Relaxed point defects in TaNi2Pt (Pmn21)

Each is one defect in a periodic cell, named by the atoms that it adds and removes. Nearby atoms may have rearranged, and its site needn't be the most stable one. Unless it was free, the lattice is the bulk crystal's, which may come from another functional.

One Ni vacancy (Ni31Pt16Ta16), relaxed in r2SCAN:
63
Lattice="-8.6546 0 5.2183 -8.6546 0 -5.2183 0 -9.3959 -5.2183" pbc="T T T"
Pt -8.655 -6.35 -6.554
Ni -10.833 -7.853 -6.527
Ni -6.476 -7.853 -6.527
Ta -8.655 -8.701 -5.259
Ta -12.994 -8.691 -5.213
Ta -4.316 -8.691 -5.213
Ni -10.818 -5.491 -5.221
Ni -6.491 -5.491 -5.221
Ta -8.655 -4.038 -5.246
Pt -15.171 -7.79 -3.897
Pt -10.819 -7.782 -3.915
Pt -6.491 -7.782 -3.915
Pt -2.138 -7.79 -3.897
Ni -8.655 -6.259 -3.941
Ni -12.978 -6.235 -3.924
Ni -4.331 -6.235 -3.924
Pt -10.814 -3.087 -3.918
Pt -6.495 -3.087 -3.918
Ni -8.655 -1.587 -3.944
Ni -12.983 -8.599 -2.603
Ni -8.655 -8.621 -2.605
Ni -4.326 -8.599 -2.603
Ta -15.15 -5.396 -2.613
Ta -10.815 -5.395 -2.611
Ta -6.494 -5.395 -2.611
Ta -2.16 -5.396 -2.613
Ni -12.985 -3.903 -2.607
Ni -8.655 -3.93 -2.609
Ni -4.324 -3.903 -2.607
Ta -10.784 -0.672 -2.608
Ta -6.525 -0.672 -2.608
Ni -10.816 -7.857 -1.312
Ni -6.493 -7.857 -1.312
Pt -12.973 -6.306 -1.307
Pt -8.655 -6.33 -1.308
Pt -4.337 -6.306 -1.307
Ni -15.14 -3.15 -1.321
Ni -10.814 -3.155 -1.325
Ni -6.495 -3.155 -1.325
Ni -2.169 -3.15 -1.321
Pt -12.966 -1.603 -1.314
Pt -8.655 -1.61 -1.325
Pt -4.343 -1.603 -1.314
Ta -8.655 -8.71 0.047
Ni -10.818 -5.484 0.006
Ni -6.491 -5.484 0.006
Ta -12.983 -3.997 -0.002
Ta -8.655 -4.014 -0.004
Ta -4.326 -3.997 -0.002
Ni -15.153 -0.783 0.013
Ni -10.815 -0.767 -0.004
Ni -6.494 -0.767 -0.004
Ni -2.156 -0.783 0.013
Ni -8.655 -6.229 1.277
Pt -10.819 -3.073 1.293
Pt -6.49 -3.073 1.293
Ni -12.998 -1.536 1.292
Ni -8.655 -1.534 1.278
Ni -4.312 -1.536 1.292
Ni -8.655 -3.905 2.607
Ta -10.819 -0.695 2.61
Ta -6.49 -0.695 2.61
Pt -8.655 -1.616 3.91
